Relaxed structures: AuBe on amorphous ZrO2

The learned potential PET-MAD made the oxide and the electrode by melting and quenching. DFT then relaxed the atoms toward forces of 0.1 eV/Å.

A periodic stack of oxide and electrode (Au49Be48O84Zr42), relaxed in r2SCAN:
223
Lattice="10.5 0 0 0 10.5 0 0 0 26.981" pbc="T T T"
Zr 2.628 2.642 0.128
Zr 2.596 8.114 0.085
Zr 10.231 0.24 0.164
O 1.004 9.215 0.163
Zr 8.151 3.017 0.523
Zr 10.327 5.803 0.582
O 3.802 4.193 0.712
O 6.555 10.066 0.83
O 4.112 1.442 1.018
O 4.243 6.647 1.118
O 1.583 6.652 1.102
O 1.402 1.317 1.163
O 1.313 4.054 1.201
O 3.746 9.254 1.245
O 6.802 7.429 1.409
O 9.21 4.448 1.621
O 6.488 4.611 1.637
O 9.184 9.549 1.592
O 9.336 1.609 1.746
O 6.845 2.072 1.779
O 9.629 6.943 2.103
Zr 2.848 5.334 2.155
Zr 7.716 0.251 2.455
Zr 3.001 0.481 2.472
Zr 5.057 8.074 2.505
Zr 0.385 2.797 2.723
Zr 7.825 6.083 2.712
O 1.474 9.465 3.245
Zr 6.076 3.268 3.301
Zr 10.115 8.557 3.323
O 4.221 4.375 3.414
O 2.09 2.025 3.507
O 6.496 9.402 3.54
O 3.479 6.978 3.591
O 4.59 1.692 3.685
O 1.416 4.639 3.734
O 3.963 9.707 3.732
O 6.039 6.694 3.761
O 7.685 4.446 4.016
O 9.081 10.113 4.13
O 7.043 1.447 4.217
O 8.493 7.396 4.236
O 9.864 2.449 4.375
O 0.824 7.381 4.731
Zr 2.581 8.548 4.894
Zr 5.383 0.21 4.968
Zr 3.401 3.022 4.987
Zr 4.598 5.858 5.156
O 5.535 3.929 5.41
Zr 7.022 8.156 5.39
Zr 8.789 1.217 5.477
Zr 1.17 5.507 5.549
O 5.003 8.593 5.596
O 1.754 2.906 6.11
Zr 7.656 4.443 6.113
O 2.111 10.03 6.08
O 9.675 5.213 6.202
O 2.913 6.773 6.233
O 7.106 10.218 6.18
O 4.247 1.379 6.313
O 6.444 6.305 6.256
O 7.887 2.621 6.588
O 10.113 0.733 7.013
Zr 1.606 1.171 7.043
Be 9.714 5.748 7.657
Be 7.271 9.888 7.678
Be 4.539 1.4 7.816
Be 3.009 6.585 7.802
Be 6.622 6.631 7.77
Au 8.421 7.989 8.201
Be 9.745 0.508 8.515
Au 1.346 5.02 8.498
Au 4.895 5.394 8.75
Au 3.422 3.144 8.895
Au 7.961 5.242 9.055
Be 0.85 7.121 9.057
Au 5.389 9.808 9.08
Au 6.328 3.011 9.317
Au 2.938 8.286 9.415
Au 2.753 0.529 9.486
Au 0.689 2.4 9.605
Be 5.253 7.464 9.613
Au 7.793 0.614 9.704
Au 10.44 9.117 9.761
Be 8.907 2.698 9.943
Be 4.842 1.405 10.024
Be 3.419 6.288 10.457
Be 9.395 6.998 10.497
Be 9.902 0.769 10.847
Au 9.897 4.642 10.956
Au 7.158 7.311 11.082
Be 7.563 4.06 11.192
Au 2.462 4.346 11.307
Au 1.22 6.948 11.433
Be 5.653 2.831 11.528
Au 5.963 0.341 11.842
Au 5.343 5.162 11.751
Au 1.477 10.152 11.766
Au 4.581 8.095 11.877
Au 3.581 1.935 12.039
Be 8.229 1.651 12.115
Au 8.488 9.598 12.157
Be 3.797 10.173 12.507
Au 0.261 2.349 12.555
Be 3.209 6.005 12.827
Au 9.179 6.511 12.935
Be 0.883 4.917 12.985
Be 10.489 8.511 12.984
Be 9.177 3.88 13.085
Be 2.543 8.489 13.125
Be 10.073 0.296 13.328
Au 6.972 3.239 13.338
Be 6.579 8.431 13.304
Be 2.18 0.732 13.722
Be 4.516 4.11 13.723
Be 4.442 1.498 14.21
Au 2.298 3.177 14.309
Au 1.4 6.855 14.319
Au 4.819 6.858 14.365
Au 6.526 0.192 14.536
Au 8.504 8.563 14.884
Au 0.911 9.671 14.932
Au 8.883 1.821 14.973
Au 3.844 9.648 14.991
Au 8.76 4.737 15.196
Be 3.03 5.286 15.154
Be 0.66 1.653 15.283
Be 0.639 4.689 15.319
Be 7.264 6.681 15.303
Be 6.282 2.4 15.429
Au 6.005 4.659 15.608
Be 6.054 8.593 15.565
Be 9.911 6.69 15.714
Be 2.812 1.242 15.803
Be 4.123 3.12 15.832
Be 9.763 0.071 16.305
Be 4.913 0.985 16.395
Be 3.611 7.339 16.411
Be 1.926 3.46 16.753
Au 1.562 6.303 17.049
Au 7.108 1.193 17.294
Be 9.331 2.155 17.319
Au 5.746 6.981 17.322
Au 10.248 8.46 17.263
Be 5.681 3.085 17.478
Au 3.919 4.989 17.486
Au 1.308 1.016 17.556
Au 10.319 4.175 17.644
Au 8.394 6.247 17.663
Au 4.924 9.606 17.732
Au 7.604 8.974 17.968
Au 3.591 2.369 18.222
Au 2.275 8.935 18.267
Au 7.562 3.765 18.578
Be 3.495 7.006 18.721
Au 9.449 0.33 18.807
Be 10.495 6.424 18.809
Be 3.507 0.293 19.104
Be 0.181 2.351 19.14
Be 5.32 4.036 19.336
Be 6.545 10.133 19.735
O 0.209 6.475 20.314
O 3.581 7.012 20.257
O 6.997 0.881 20.554
O 3.742 0.373 20.666
O 0.497 2.498 20.67
O 5.262 4.644 20.739
Zr 2.6 2.152 20.94
O 2.414 4.222 20.86
O 5.866 9.27 20.932
O 7.479 6.634 21.027
Zr 8.709 1.863 21.198
O 8.994 3.906 21.184
Zr 3.768 8.863 21.152
Zr 0.395 4.651 21.341
Zr 7.176 4.768 21.459
Zr 3.723 5.559 21.692
O 9.063 8.885 21.875
O 1.87 9.115 21.905
Zr 0.25 7.772 21.961
O 4.266 2.432 22.099
Zr 5.689 0.786 22.213
Zr 7.156 8.173 22.17
O 7.043 2.615 22.362
O 1.877 6.364 22.508
O 4.859 7.315 22.615
O 9.818 6.156 22.901
O 9.524 1.2 22.952
O 2.064 1.512 23.082
O 0.824 3.947 23.144
O 4.149 9.798 23.061
O 7.171 10.175 23.12
O 3.551 4.671 23.507
O 6.973 5.133 23.452
O 0.321 8.722 23.843
Zr 1.981 10.087 23.82
Zr 9.099 9.867 23.939
Zr 3.681 2.671 24.062
O 7.857 7.844 24.138
O 5.481 1.575 24.188
O 8.908 3.615 24.255
Zr 0.056 2.493 24.427
Zr 6.879 3.205 24.447
Zr 1.81 5.428 24.356
Zr 4.594 8.023 24.538
Zr 8.668 5.867 24.626
O 0.441 0.477 25.013
O 1.973 3.411 25.291
O 2.992 9.102 25.251
O 5.067 3.808 25.412
O 3.095 6.669 25.41
O 0.13 5.467 25.535
O 5.71 9.447 25.516
O 3.425 1.323 25.631
O 5.861 6.936 25.797
O 8.683 9.859 25.916
O 7.071 1.888 26.107
O 7.471 4.556 26.127
Zr 5.399 0.747 26.398
O 9.836 2.325 26.384
O 8.786 6.889 26.476
Zr 7.306 8.404 26.602
Zr 5.47 5.229 26.893

A periodic stack of oxide and electrode (Au49Be48O84Zr42), relaxed in r2SCAN:
223
Lattice="10.5 0 0 0 10.5 0 0 0 27.1718" pbc="T T T"
Zr 6.334 8.266 0.169
Zr 7.704 1.615 0.33
Zr 3.775 10.422 0.383
O 0.008 5.194 0.567
Zr 3.487 3.324 0.666
O 6.848 10.27 0.835
O 7.139 3.577 0.932
O 1.621 2.564 1.111
O 5.565 6.45 1.131
Zr 9.584 6.783 1.13
O 9.555 2.549 1.295
O 4.594 8.797 1.293
O 1.978 10.4 1.474
O 4.422 1.541 1.674
O 2.018 7.555 1.66
O 7.768 8.075 1.739
O 10.082 10.354 1.982
O 3.536 4.785 2.103
Zr 3.837 7.089 2.312
O 8.46 5.524 2.416
O 7.579 1.422 2.531
Zr 8.117 9.835 2.594
Zr 0.636 1.762 2.665
Zr 8.072 3.512 2.791
O 9.989 7.682 3.049
Zr 1.252 8.869 3.005
Zr 5.471 1.196 3.504
O 3.295 8.7 3.612
O 6.135 3.16 3.686
O 2.155 2.789 3.808
O 9.877 3.02 3.795
O 6.395 9.915 3.759
O 1.082 0.301 4.101
Zr 3.163 4.591 4.124
O 4.781 6.152 4.149
O 2.117 6.258 4.07
Zr 8.604 6.549 4.176
O 7.965 4.568 4.723
O 8.899 9.857 4.677
O 3.862 0.731 4.757
O 7.217 7.591 5.145
O 1.186 8.565 5.19
O 10.041 5.93 5.397
O 6.409 1.296 5.527
O 4.183 3.384 5.542
Zr 3.296 9.333 5.505
Zr 6.454 3.368 5.723
Zr 9.987 3.794 5.678
Zr 2.56 2.098 5.755
Zr 7.109 9.885 5.803
O 1.639 4.424 5.888
Zr 5.39 6.905 5.878
Zr 0.032 10.406 5.884
O 0.435 1.972 6.048
Zr 1.433 6.568 6.016
O 5.225 9.003 6.039
O 3.375 7.251 6.305
O 8.376 2.942 6.55
O 2.182 0.158 6.675
O 5.921 5.122 6.753
O 8.645 0.409 7.066
Be 8.407 1.885 7.667
Be 5.851 4.744 8.228
Au 0.331 8.49 8.169
Be 8.915 9.916 8.241
Be 1.951 10.418 8.214
Au 9.583 6.049 8.444
Au 7.409 8.262 8.559
Au 2.138 2.368 8.82
Au 6.558 2.672 9.011
Au 3.201 8.558 9.024
Au 5.505 10.482 9.075
Au 0.086 0.587 9.481
Be 4.27 1.803 9.617
Au 9.363 3.254 9.619
Au 4.085 4.097 9.649
Be 7.765 4.946 9.564
Au 1.298 5.106 9.824
Au 5.822 6.344 9.834
Be 1.427 9.253 10.429
Au 7.973 10.341 10.519
Be 9.657 5.666 10.773
Au 3.338 6.625 11.124
Be 7.738 6.827 11.069
Au 9.727 8.066 11.11
Au 2.905 0.567 11.197
Be 3.859 9.007 11.272
Be 5.312 0.456 11.402
Be 9.037 1.811 11.373
Au 0.975 2.596 11.504
Be 1.002 6.69 11.587
Au 6.133 8.593 11.584
Be 2.521 4.456 11.77
Be 5.076 5.006 11.762
Au 7.982 4.444 11.935
Au 4.278 2.794 12.238
Au 10.48 0.068 12.251
Au 6.859 1.883 12.315
Au 1.89 8.542 12.669
Be 8.253 0.128 12.873
Au 0.278 4.885 12.854
Be 9.111 6.493 12.876
Au 6.475 6.337 13.221
Be 4.332 7.559 13.265
Be 2.259 2.979 13.457
Be 6.105 3.864 13.548
Au 4.713 9.993 13.566
Au 9.193 2.42 13.828
Au 3.842 5.197 13.858
Be 6.671 8.809 13.873
Au 9.02 8.624 14.043
Au 2.064 0.624 14.125
Be 1.711 6.556 14.166
Be 10.099 0.204 14.591
Au 5.174 1.932 14.955
Be 0.629 2.238 14.978
Be 0.7 8.607 15.082
Au 7.556 0.173 15.219
Au 3.018 8.39 15.216
Be 7.412 2.754 15.314
Au 1.582 4.367 15.251
Au 9.942 6.306 15.268
Au 7.285 5.124 15.604
Au 5.726 7.73 15.646
Be 2.737 2.189 15.729
Be 9.626 3.895 15.767
Be 3.707 0.113 15.855
Be 5.148 4.103 16.027
Be 7.968 7.537 15.966
Be 3.339 6.021 16.053
Be 9.332 1.552 16.295
Be 1.034 0.541 16.364
Be 9.74 9.638 16.572
Be 1.387 6.984 16.75
Be 6.777 1.329 17.038
Be 4.532 2.067 17.121
Be 0.908 2.814 17.068
Be 8.684 5.386 17.431
Be 3.563 7.828 17.379
Au 3.073 3.895 17.564
Au 1.451 9.074 17.573
Au 5.042 5.872 17.657
Au 7.004 3.471 17.915
Au 0.434 5.036 17.909
Au 9.406 7.62 17.894
Be 9.354 3.25 17.971
Au 2.711 0.986 18.103
Au 7.99 10.091 18.072
Au 5.537 8.631 18.285
Au 10.392 1.275 18.624
Be 2.556 6.164 18.557
Au 5.418 0.811 18.82
Be 4.764 3.197 18.974
Be 8.086 1.847 19.139
Be 3.386 9.391 19.209
Be 1.515 2.88 19.268
Au 7.394 5.843 19.367
Be 7.62 8.138 19.448
O 2.529 6.315 20.106
O 4.791 3.505 20.454
O 8.012 2.083 20.722
Zr 0.687 5.396 20.713
O 3.303 9.068 20.719
O 1.506 3.316 20.751
O 7.754 8.616 20.893
O 10.165 6.975 21.112
Zr 6.689 3.733 21.196
Zr 7.755 0.022 21.446
O 9.853 0.18 21.405
O 5.788 0.376 21.367
Zr 10.18 2.326 21.555
O 9.81 4.303 21.849
Zr 3.28 7.191 21.778
Zr 3.98 0.059 22.043
Zr 3.457 3.749 22.04
Zr 8.398 6.961 22.035
O 4.659 5.735 22.072
O 2.957 1.766 22.233
O 7.359 5.141 22.527
O 2.054 5.294 22.469
O 1.752 8.026 22.807
Zr 0.435 9.62 22.788
O 5.463 3.345 22.907
O 9.33 8.502 23.12
O 8.644 2.483 23.17
O 4.392 8.75 23.153
O 0.438 1.414 23.307
O 6.722 7.668 23.303
O 7.696 0.072 23.484
O 2.337 10.201 23.639
O 4.778 0.783 23.94
Zr 5.758 6.024 23.867
O 9.062 6.27 24.033
O 3.185 3.451 24.132
Zr 8.782 4.275 24.101
O 3.668 6.52 24.333
Zr 6.069 9.53 24.306
Zr 2.348 1.539 24.487
Zr 9.213 1.148 24.693
Zr 1.98 5.295 24.724
Zr 2.812 8.401 24.715
O 0.253 4.253 24.774
O 10.373 9.783 24.836
Zr 5.326 2.623 24.872
O 6.819 4.452 24.958
O 1.272 7.128 25.204
Zr 9.275 7.921 25.179
O 7.536 8.859 25.634
O 6.738 1.513 25.689
O 8.935 2.936 25.82
O 5.81 6.774 25.771
O 0.82 1.542 25.866
O 4.867 9.334 25.949
O 3.655 1.658 26.201
O 2.307 9.671 26.255
O 4.927 3.919 26.531
O 2.235 4.284 26.494
O 9.108 0.476 26.649
O 8.208 6.49 26.785
Zr 0.256 3.456 26.879
Zr 6.515 5.214 26.992
O 10.161 8.348 27.071
Zr 0.467 10.198 27.085

A periodic stack of oxide and electrode (Au49Be48O84Zr42), relaxed in r2SCAN:
223
Lattice="10.5 0 0 0 10.5 0 0 0 27.0414" pbc="T T T"
Zr 7.658 2.227 0.125
O 0.342 0.83 0.218
O 4.535 6.564 0.21
Zr 1.942 2.061 0.574
O 5.755 1.437 0.667
O 8.2 0.375 0.833
O 6.39 4.075 0.804
O 2.182 7.071 1.136
O 6.535 8.592 1.071
O 1.668 3.887 1.317
O 8.003 6.357 1.288
O 3.455 1.017 1.584
O 9.267 8.766 1.647
Zr 5.349 10.112 1.685
Zr 4.771 3.086 1.875
Zr 9.855 0.385 2.121
O 8.454 2.489 2.08
Zr 8.814 4.579 2.093
O 3.822 4.924 2.062
O 0.069 5.53 2.379
O 3.834 8.975 2.358
O 1.039 1.691 2.564
Zr 0.434 7.54 2.566
O 0.982 9.61 2.596
Zr 3.811 6.879 2.761
O 5.889 6.68 2.915
Zr 7.532 7.915 2.866
Zr 2.5 0.3 3.343
O 6.001 2.393 3.276
O 6.598 9.756 3.331
Zr 1.26 3.758 3.365
O 3.298 2.58 3.598
O 7.531 4.62 3.725
O 9.854 3.528 3.808
O 1.95 7.239 3.813
O 9.186 0.726 4.007
O 9.352 7.55 3.951
Zr 8.039 2.497 4.253
O 4.109 0.159 4.639
O 4.182 6.422 4.776
Zr 6.155 5.723 4.88
O 1.973 4.575 4.956
O 6.981 7.762 4.975
Zr 4.742 2.296 5.077
O 1.409 0.312 5.168
O 6.638 1.32 5.443
Zr 6.477 9.827 5.424
O 5.437 4.04 5.582
Zr 2.261 6.369 5.735
Zr 10.014 0.432 6.044
Zr 8.86 7.432 6.111
O 8.457 9.552 6.069
O 9.102 2.269 6.179
O 0.176 6.513 6.202
O 2.515 8.375 6.379
O 7.559 5.81 6.478
Zr 3.008 10.32 6.549
O 3.668 1.874 6.744
O 5.064 9.579 6.818
Be 9.468 2.632 7.629
Be 0.291 6.19 7.742
Be 2.859 2.327 7.924
Be 2.265 8.147 7.916
Be 7.534 5.534 7.99
Au 0.083 9.047 8.303
Be 5.104 9.2 8.293
Au 0.942 1.139 8.374
Au 0.884 3.9 8.45
Au 2.595 6.009 8.543
Au 8.949 7.044 9.03
Au 8.85 1.119 9.421
Au 6.121 4.232 9.43
Au 6.138 7.166 9.435
Au 3.08 9.838 9.354
Au 8.842 3.99 9.584
Be 3.803 7.698 9.633
Au 6.768 9.771 9.735
Au 3.441 3.464 9.833
Be 4.436 5.619 10.223
Be 0.345 4.688 10.823
Au 5.081 1.292 10.923
Be 7.741 5.786 10.898
Au 2.269 1.252 11.14
Au 9.22 9.353 11.165
Au 2.316 5.722 11.335
Be 7.541 0.739 11.432
Be 7.161 3.319 11.501
Au 1.639 8.597 11.486
Au 9.984 6.623 11.637
Au 10.417 2.6 11.724
Au 4.644 7.44 11.849
Be 2.064 3.504 12.034
Be 3.745 9.809 11.954
Be 0.268 0.221 12.272
Au 4.952 3.859 12.275
Be 8.991 4.402 12.282
Au 7.331 7.407 12.747
Au 6.011 9.879 12.857
Be 6.896 5.147 12.972
Be 5.94 1.77 13.074
Be 3.573 1.812 13.174
Be 3.78 5.693 13.213
Be 0.059 8.578 13.221
Be 8.47 10.058 13.245
Au 8.213 2.016 13.253
Be 3.008 7.932 13.5
Be 1.19 1.986 13.572
Au 2.178 10.217 13.748
Be 9.205 6.26 13.781
Au 1.267 6.393 13.967
Be 5.233 7.394 14.173
Au 2.702 3.819 14.326
Be 4.458 0.035 14.546
Au 10.096 0.538 14.681
Au 8.263 4.284 14.738
Au 8.996 8.43 14.901
Be 6.897 0.881 14.971
Au 5.406 5.093 14.956
Au 4.957 2.261 15.24
Be 3.317 6.294 15.193
Be 7.337 6.608 15.186
Be 2.588 1.398 15.312
Au 6.374 9.101 15.554
Be 8.758 2.079 15.811
Au 3.557 8.584 15.771
Au 0.735 2.77 16.062
Be 1.567 5.032 16.062
Au 9.911 6.085 16.059
Be 6.82 3.303 16.384
Be 5.297 6.965 16.444
Au 1.114 9.682 16.538
Be 8.396 10.144 16.461
Be 1.263 7.348 16.731
Be 2.892 2.834 17.097
Au 3.777 0.581 17.209
Be 7.411 7.885 17.349
Au 7.309 5.573 17.437
Au 3.188 6.285 17.519
Au 6.728 1.119 17.608
Au 9.055 3.46 17.753
Au 4.818 3.986 17.766
Au 9.682 8.29 17.986
Au 9.716 0.783 18.08
Au 0.722 5.061 18.343
Au 5.427 8.831 18.257
Be 6.958 3.292 18.652
Be 5.575 6.493 18.666
Be 7.714 9.665 18.724
Au 2.703 9.011 18.85
Au 1.793 1.468 19.021
Be 4.084 2.106 19.102
Be 2.696 4.178 19.095
Be 1.015 7.308 19.217
Be 8.222 7.221 19.379
Be 0.563 9.856 19.427
Be 0.191 2.992 19.457
O 6.91 3.246 20.214
O 5.475 6.259 20.198
O 7.614 9.845 20.291
O 4.63 2.131 20.586
O 2.986 4.6 20.565
Zr 6.612 1.082 20.654
Zr 5.04 4.402 20.804
O 1.037 7.048 20.775
O 7.95 7.453 20.883
Zr 5.829 8.151 20.994
O 0.208 9.803 20.999
O 0.063 3.133 21.093
Zr 1.013 5.088 21.212
O 5.188 10.169 21.353
Zr 8.491 3.541 21.531
Zr 2.272 8.604 21.461
O 8.585 1.449 21.68
Zr 8.928 9.204 21.83
Zr 0.685 1.26 21.943
O 9.475 5.292 21.964
O 3.984 7.665 22.035
O 2.431 2.359 22.325
O 6.863 4.751 22.276
Zr 4.074 1.085 22.447
O 2.337 10.412 22.399
O 6.253 2.016 22.646
O 4.429 4.797 22.734
O 6.48 7.46 22.999
O 7.369 9.899 22.976
O 1.751 4.995 23.169
O 9.382 7.797 23.224
Zr 8.111 6.177 23.295
O 1.693 7.654 23.258
O 9.965 0.096 23.413
O 8.445 3.328 23.655
Zr 3.352 6.392 23.701
Zr 7.884 1.185 23.888
O 0.545 2.298 24.002
Zr 5.866 3.837 23.952
O 4.755 0.007 24.149
O 4.232 2.441 24.133
Zr 2.402 3.331 24.161
Zr 6.026 8.873 24.403
Zr 0.37 7.532 24.728
O 9.659 5.779 24.806
O 4.29 7.789 24.877
O 6.809 5.232 25.045
O 3.795 4.824 25.12
Zr 9.845 3.741 25.212
Zr 0.502 0.364 25.27
O 6.454 2.321 25.344
O 7.135 10.301 25.481
O 9.065 1.696 25.588
O 2.033 6.565 25.647
O 1.719 9.173 25.574
O 2.426 1.295 25.66
O 7.129 7.666 25.737
O 9.799 9.03 25.693
Zr 4.619 1.209 25.849
O 1.298 3.841 25.922
Zr 3.175 8.222 26.587
O 4.494 9.796 26.742
Zr 8.159 9.093 26.844
O 3.768 3.068 27.017
O 8.96 3.924 27.016
Zr 2.827 5.1 27.037
Zr 6.471 6.007 26.979

A periodic stack of oxide and electrode (Au49Be48O84Zr42), relaxed in r2SCAN:
223
Lattice="10.5 0 0 0 10.5 0 0 0 27.223" pbc="T T T"
O 4.91 2.501 0.032
Zr 7.479 5.651 0.239
Zr 9.334 8.99 0.26
Zr 4.008 7.39 0.358
O 5.292 9.017 0.507
O 3 0.408 0.596
Zr 10.326 3.926 0.624
O 8.891 2.275 0.717
O 1.596 2.659 0.88
O 5.588 6.246 0.944
O 7.845 7.639 1.006
O 2.278 8.223 1.013
Zr 6.813 2.29 1.101
O 1.267 5.183 1.083
O 0.388 10.436 1.147
O 10.302 7.808 1.606
O 5.675 0.779 1.74
O 6.768 4.248 1.679
O 8.963 5.278 1.795
O 8.357 10.063 1.825
O 3.711 3.98 1.94
Zr 6.433 9.433 2.245
Zr 2.26 9.887 2.231
Zr 1.443 6.673 2.345
Zr 9.745 1.123 2.533
O 3.639 6.838 2.542
O 10.268 3.171 2.716
Zr 5.061 5.229 2.705
Zr 8.763 7.195 2.951
O 7.825 1.984 3.071
Zr 2.09 3.087 3.108
O 4.107 9.642 3.167
O 1.373 0.989 3.299
Zr 8.258 3.996 3.376
O 6.654 7.812 3.45
O 2.027 4.965 3.825
O 0.044 6.535 3.769
O 1.744 8.488 3.796
O 6.119 3.94 3.933
O 3.763 2.374 4.152
O 6.619 10.379 4.185
O 8.092 5.761 4.318
O 9.637 0.743 4.534
Zr 3.7 7.634 4.582
O 9.005 8.428 4.604
Zr 4.544 0.526 4.74
O 4.627 5.818 4.69
O 1.202 2.955 5.144
Zr 7.804 1.363 5.345
O 8.448 3.384 5.331
Zr 0.356 7.863 5.398
Zr 7.016 8.562 5.48
O 2.819 0.224 5.611
Zr 0.992 0.976 5.594
Zr 5.016 3.752 5.575
O 4.946 8.803 5.607
O 5.784 1.83 5.807
O 2.224 6.9 5.792
Zr 1.506 4.875 5.852
O 10.271 6.026 6.261
Zr 8.293 5.319 6.392
O 0.414 9.593 6.509
O 3.288 4.169 6.631
O 7.581 10.173 6.603
O 7.427 7.054 6.655
O 6.365 4.444 6.886
Au 9.492 1.896 7.84
Be 0.099 10.168 7.909
Be 8.049 0.072 7.999
Be 2.99 3.844 8.099
Be 6.487 4.189 8.37
Au 0.765 4.035 8.561
Au 1.656 1.365 8.799
Au 8.686 4.657 9.112
Au 4.306 8.345 9.117
Au 7.007 2.08 9.357
Au 0.867 7.554 9.42
Au 9.326 9.297 9.643
Be 2.747 10.051 9.609
Au 4.666 3.746 9.726
Au 2.856 5.73 9.656
Au 6.457 6.382 9.709
Au 6.648 9.818 9.884
Be 9.232 6.73 10.015
Au 4.449 1.013 10.189
Be 9.037 2.77 10.651
Be 7.051 4.244 10.787
Be 2.856 7.896 10.813
Be 0.956 5.679 10.905
Be 10.32 0.853 11.076
Be 4.764 5.757 11.218
Be 2.351 1.331 11.407
Au 0.734 2.968 11.357
Au 1.283 9.61 11.513
Au 7.888 7.789 11.657
Be 3.59 9.944 11.696
Au 9.35 4.948 11.808
Au 8.071 1.044 11.869
Au 5.097 8.141 11.889
Be 5.781 0.022 12.073
Be 9.39 9.413 12.173
Au 5.756 2.83 12.266
Au 2.864 6.338 12.668
Au 0.18 7.3 12.671
Be 8.11 3.204 12.921
Au 2.949 3.465 12.919
Au 6.799 5.366 12.886
Be 0.993 4.921 13.082
Au 4.106 0.898 13.48
Be 4.674 5.126 13.496
Au 10.304 0.519 13.627
Be 2.058 10.408 13.638
Be 8.629 6.655 13.707
Be 0.83 2.689 13.788
Be 4.146 9.051 13.783
Be 6.57 1.288 13.856
Be 6.354 7.542 13.877
Au 7.552 9.604 13.887
Be 4.861 3.011 14.547
Be 9.853 8.701 14.49
Au 9.708 4.387 14.559
Au 1.927 8.261 14.723
Be 0.197 6.47 14.909
Be 3.962 7.074 14.934
Au 7.424 3 15.184
Au 3.453 4.778 15.444
Au 2.599 2.052 15.532
Au 5.964 5.974 15.586
Be 7.743 0.696 15.696
Be 3.299 10.144 15.677
Be 0.836 10.291 15.663
Au 5.462 8.932 15.762
Be 1.069 4.124 15.901
Au 8.309 7.395 15.906
Au 10.283 1.945 16.015
Au 5.439 1.241 16.069
Be 0.035 7.965 16.536
Be 9.701 5.811 16.916
Au 9.192 9.921 16.866
Au 1.565 6.215 17.016
Be 2.041 0.916 17.432
Au 1.807 9.116 17.497
Be 4.089 5.289 17.692
Be 4.573 2.803 17.843
Au 9.136 3.801 17.752
Be 6.316 6.859 17.774
Au 4.072 7.533 17.76
Be 6.845 10.368 17.846
Be 8.694 1.354 17.936
Au 2.415 3.693 17.97
Au 6.248 4.55 17.973
Au 4.198 0.332 18.355
Au 6.672 1.967 18.789
Au 7.693 8.4 18.771
Au 0.318 1.634 18.858
Be 8.351 5.805 18.881
Be 0.332 4.943 18.969
Au 10.233 7.373 19.018
Be 2.213 7.193 19.131
Be 5.419 8.866 19.142
Be 2.718 1.945 19.347
Be 1.702 10.313 19.395
Be 8.791 2.406 19.783
O 8.192 5.182 20.305
O 0.532 4.684 20.542
O 2.482 7.013 20.634
O 4.992 9.008 20.633
O 1.281 9.715 20.726
O 3.077 2.312 20.829
O 4.297 5.218 20.809
Zr 2.559 4.247 20.885
Zr 6.28 4.742 20.933
Zr 4.543 0.867 21.162
O 9.002 2.629 21.307
O 6.326 6.844 21.262
O 5.796 2.695 21.526
O 8.553 10.421 21.493
Zr 10.453 0.604 21.561
Zr 6.976 8.906 21.567
Zr 4.373 7.188 21.691
Zr 0.919 7.897 21.697
Zr 9.418 4.797 21.856
O 6.176 0.218 22.21
Zr 7.452 1.736 22.412
O 3.39 0.114 22.552
O 7.412 4.612 22.669
O 10.159 6.576 22.724
O 0.833 1.891 22.801
O 2.394 4.418 22.913
O 0.215 9.396 22.934
O 5.242 8.466 23.106
O 2.653 7.582 23.167
O 4.952 5.806 23.337
O 7.81 8.42 23.416
O 9.844 4.204 23.8
O 8.816 0.95 23.898
Zr 1.192 3.243 24.146
Zr 3.385 9.415 24.09
O 6.937 2.531 24.221
Zr 9.293 9.499 24.386
Zr 6.295 4.466 24.506
Zr 3.375 5.873 24.61
Zr 10.169 6.086 24.862
Zr 6.281 8.233 24.889
O 1.408 5.292 25.106
O 4.437 4.19 25.203
O 5.039 10.064 25.161
O 2.052 10.186 25.341
O 6.855 6.294 25.48
O 4.171 7.659 25.454
O 2.441 2.443 25.61
O 10.158 7.989 25.587
Zr 8.411 1.993 25.678
O 10.444 2.714 25.948
O 7.79 9.063 25.899
O 9.796 0.157 26.118
O 7.302 3.808 26.342
O 9.406 5.348 26.531
Zr 1.236 0.973 26.634
O 6.956 1.036 26.674
O 3.306 5.689 26.765
Zr 4.882 0.446 26.966
Zr 3.318 3.664 27.092
